Relaxed crystal structures

NiHf2O6 (I4/mmm), relaxed in r2SCAN+U:
{"group": "I4/mmm", "cell": {"a": 3.344, "c": 15.692}, "sites": [["Ni", "2a", 0, 0, 0], ["Hf", "4e", 0, 0, 0.3406], ["O", "4e", 0, 0, 0.207], ["O", "8g", 0, 0.5, 0.0778]]}

NiHf2O6 (P321), relaxed in r2SCAN+U:
{"group": "P321", "cell": {"a": 8.484, "c": 4.786}, "sites": [["Hf", "3e", 0.3728, 0, 0], ["Hf", "3f", 0.7058, 0, 0.5], ["Ni", "1a", 0, 0, 0], ["Ni", "2d", "1/3", "2/3", 0.4951], ["O", "6g", 0.1191, 0.9088, 0.7869], ["O", "6g", 0.423, 0.5485, 0.718], ["O", "6g", 0.2317, 0.774, 0.2716]]}

NiHf2O6 (P21/c), relaxed in r2SCAN+U:
{"group": "P2_1/c", "cell": {"a": 7.756, "b": 4.892, "c": 5.278, "beta": 108.87}, "sites": [["Ni", "2a", 0, 0, 0], ["Hf", "4e", 0.3106, 0.4707, 0.2338], ["O", "4e", 0.2101, 0.8238, 0.0231], ["O", "4e", 0.1153, 0.2944, 0.8389], ["O", "4e", 0.4679, 0.2268, 0.0906]]}

NiHf2O6 (Pbcn), relaxed in r2SCAN+U:
{"group": "Pbcn", "cell": {"a": 14.236, "b": 5.29, "c": 5.054}, "sites": [["Ni", "4c", 0, 0.1496, 0.25], ["Hf", "8d", 0.1595, 0.2873, 0.6813], ["O", "8d", 0.0819, 0.3932, 0.367], ["O", "8d", 0.0755, 0.0809, 0.9504], ["O", "8d", 0.2593, 0.0774, 0.4913]]}

NiHf2O6 (P42/mnm), relaxed in r2SCAN+U:
{"group": "P4_2/mnm", "cell": {"a": 4.661, "c": 9.287}, "sites": [["Ni", "2a", 0, 0, 0], ["Hf", "4e", 0, 0, 0.3334], ["O", "4f", 0.2878, 0.2878, 0], ["O", "8j", 0.3136, 0.3136, 0.3459]]}

NiHf2O6 (P212121), relaxed in r2SCAN+U:
{"group": "P2_12_12_1", "cell": {"a": 8.494, "b": 9.809, "c": 4.786}, "sites": [["Ni", "4a", 0.0022, 0.8763, 0.004], ["Hf", "4a", 0.3628, 0.8984, -0.0024], ["Hf", "4a", 0.6933, 0.8534, 0.4977], ["O", "4a", 0.1615, 0.9492, 0.216], ["O", "4a", 0.8461, 0.9594, 0.2257], ["O", "4a", 0.008, 0.7213, 0.2327], ["O", "4a", 0.1657, 0.8072, 0.7731], ["O", "4a", 0.9872, 0.0354, 0.7972], ["O", "4a", 0.8525, 0.7903, 0.7857]]}

NiHf2O6 (P212121), relaxed in r2SCAN+U:
{"group": "P2_12_12_1", "cell": {"a": 8.544, "b": 9.169, "c": 4.869}, "sites": [["Ni", "4a", 0.0027, 0.8525, 0.9602], ["Hf", "4a", 0.3964, 0.964, 0.9907], ["Hf", "4a", 0.7146, 0.8653, 0.5564], ["O", "4a", 0.158, 0.976, 0.0962], ["O", "4a", 0.881, 0.9297, 0.2449], ["O", "4a", 0.0486, 0.6921, 0.1659], ["O", "4a", 0.1397, 0.8179, 0.6606], ["O", "4a", 0.912, 0.0009, 0.7574], ["O", "4a", 0.8545, 0.7336, 0.8025]]}

NiHf2O6 (P-1), relaxed in r2SCAN+U:
{"group": "P-1", "cell": {"a": 4.859, "b": 5.702, "c": 31.058, "alpha": 91.27, "beta": 90.37, "gamma": 90.01}, "sites": [["Hf", "2i", -0.0004, 0.1818, 0.0424], ["Hf", "2i", 0.504, 0.6816, 0.0424], ["Hf", "2i", 0.0093, 0.8361, 0.1268], ["Hf", "2i", 0.5016, 0.3361, 0.1269], ["Hf", "2i", -0.0033, 0.1939, 0.212], ["Hf", "2i", 0.5201, 0.695, 0.212], ["Hf", "2i", 0.0461, 0.8695, 0.296], ["Hf", "2i", 0.4787, 0.3697, 0.2953], ["O", "2i", 0.7263, 0.3945, 0.0128], ["O", "2i", 0.7748, 0.8945, 0.0129], ["O", "2i", 0.2766, 0.4011, 0.0717], ["O", "2i", 0.2295, 0.9012, 0.0716], ["O", "2i", 0.7316, 0.6164, 0.0976], ["O", "2i", 0.7767, 0.1166, 0.0976], ["O", "2i", 0.2833, 0.6245, 0.1563], ["O", "2i", 0.23, 0.1242, 0.1564], ["O", "2i", 0.7381, 0.4146, 0.1821], ["O", "2i", 0.777, 0.9145, 0.1819], ["O", "2i", 0.2965, 0.4015, 0.2384], ["O", "2i", 0.2228, 0.9014, 0.2388], ["O", "2i", 0.7207, 0.6546, 0.2702], ["O", "2i", 0.8002, 0.1537, 0.2701], ["O", "2i", 0.2345, 0.6063, 0.3221], ["O", "2i", 0.2887, 0.1096, 0.3223], ["O", "2i", 0.082, 0.3618, 0.3976], ["O", "2i", 0.081, 0.8638, 0.397], ["O", "2i", 0.5893, 0.1139, 0.3976], ["O", "2i", 0.5891, 0.6105, 0.3972], ["Ni", "2i", 0.7533, 0.3662, 0.4279], ["Ni", "2i", 0.7527, 0.8662, 0.4274], ["Ni", "2i", 0.2515, 0.1164, 0.4268], ["Ni", "2i", 0.2515, 0.6158, 0.4266], ["O", "2i", 0.4163, 0.3705, 0.4568], ["O", "2i", 0.4174, 0.869, 0.4565], ["O", "2i", 0.9209, 0.1188, 0.4571], ["O", "2i", 0.9219, 0.6206, 0.457]]}

NiHf2O6 (P2/c), relaxed in r2SCAN+U:
{"group": "P2/c", "cell": {"a": 7.141, "b": 5.061, "c": 10.675, "beta": 104.56}, "sites": [["Ni", "4g", 0.2684, 0.2576, 0.3788], ["Hf", "2e", 0, 0.7417, 0.25], ["Hf", "2f", 0.5, 0.6748, 0.25], ["Hf", "4g", 0.2211, 0.1759, 0.0733], ["O", "4g", 0.159, 0.5606, 0.428], ["O", "4g", 0.509, 0.3715, 0.3805], ["O", "4g", 0.2927, 0.96, 0.2702], ["O", "4g", 0.2015, 0.4542, 0.2173], ["O", "4g", 0.046, 0.0477, 0.3937], ["O", "4g", 0.361, 0.1532, 0.5518]]}

NiHf2O6 (P21212), relaxed in r2SCAN+U:
{"group": "P2_12_12", "cell": {"a": 4.747, "b": 4.96, "c": 8.535}, "sites": [["Ni", "2a", 0, 0, 0.2434], ["Hf", "2a", 0, 0, 0.8941], ["Hf", "2b", 0, 0.5, 0.442], ["O", "4c", 0.2125, 0.1628, 0.0869], ["O", "4c", 0.223, 0.158, 0.3998], ["O", "4c", 0.2276, 0.6909, 0.2584]]}

Hf2GeO6 (P321), relaxed in r2SCAN+U:
{"group": "P321", "cell": {"a": 8.591, "c": 4.769}, "sites": [["Hf", "3e", 0.3734, 0, 0], ["Hf", "3f", 0.7085, 0, 0.5], ["Ge", "1a", 0, 0, 0], ["Ge", "2d", "1/3", "2/3", 0.4976], ["O", "6g", 0.1198, 0.9097, 0.7826], ["O", "6g", 0.4227, 0.5467, 0.722], ["O", "6g", 0.2318, 0.7762, 0.2741]]}

Hf2GeO6 (P212121), relaxed in r2SCAN+U:
{"group": "P2_12_12_1", "cell": {"a": 8.587, "b": 9.303, "c": 4.899}, "sites": [["Ge", "4a", 0.0047, 0.8494, 0.9689], ["Hf", "4a", 0.3946, 0.962, 0.995], ["Hf", "4a", 0.716, 0.8648, 0.5495], ["O", "4a", 0.1598, 0.969, 0.1087], ["O", "4a", 0.8759, 0.9331, 0.2477], ["O", "4a", 0.04, 0.6924, 0.18], ["O", "4a", 0.1433, 0.818, 0.6654], ["O", "4a", 0.9191, 0.0034, 0.7623], ["O", "4a", 0.8538, 0.7368, 0.8006]]}

NiHf2O6 (P-1), relaxed in r2SCAN+U:
{"group": "P-1", "cell": {"a": 5.099, "b": 5.157, "c": 15.238, "alpha": 97.64, "beta": 96.26, "gamma": 90.36}, "sites": [["Ni", "2i", 0.0552, 0.0509, 0.4105], ["Ni", "2i", 0.4412, 0.2326, 0.5583], ["Hf", "2i", 0.0162, 0.2097, 0.927], ["Hf", "2i", 0.1248, 0.5268, 0.2761], ["Hf", "2i", 0.3732, 0.0482, 0.7498], ["Hf", "2i", 0.493, 0.3663, 0.1029], ["O", "2i", 0.0814, 0.7897, 0.69], ["O", "2i", 0.1375, 0.2471, 0.6452], ["O", "2i", 0.1828, 0.3853, 0.8171], ["O", "2i", 0.2053, 0.1028, 0.0484], ["O", "2i", 0.232, 0.3633, 0.4645], ["O", "2i", 0.2505, 0.9144, 0.5091], ["O", "2i", 0.252, 0.5419, 0.9913], ["O", "2i", 0.2648, 0.9425, 0.8712], ["O", "2i", 0.301, 0.6983, 0.1657], ["O", "2i", 0.3592, 0.8622, 0.3372], ["O", "2i", 0.3842, 0.4393, 0.4011], ["O", "2i", 0.391, 0.2657, 0.2263]]}
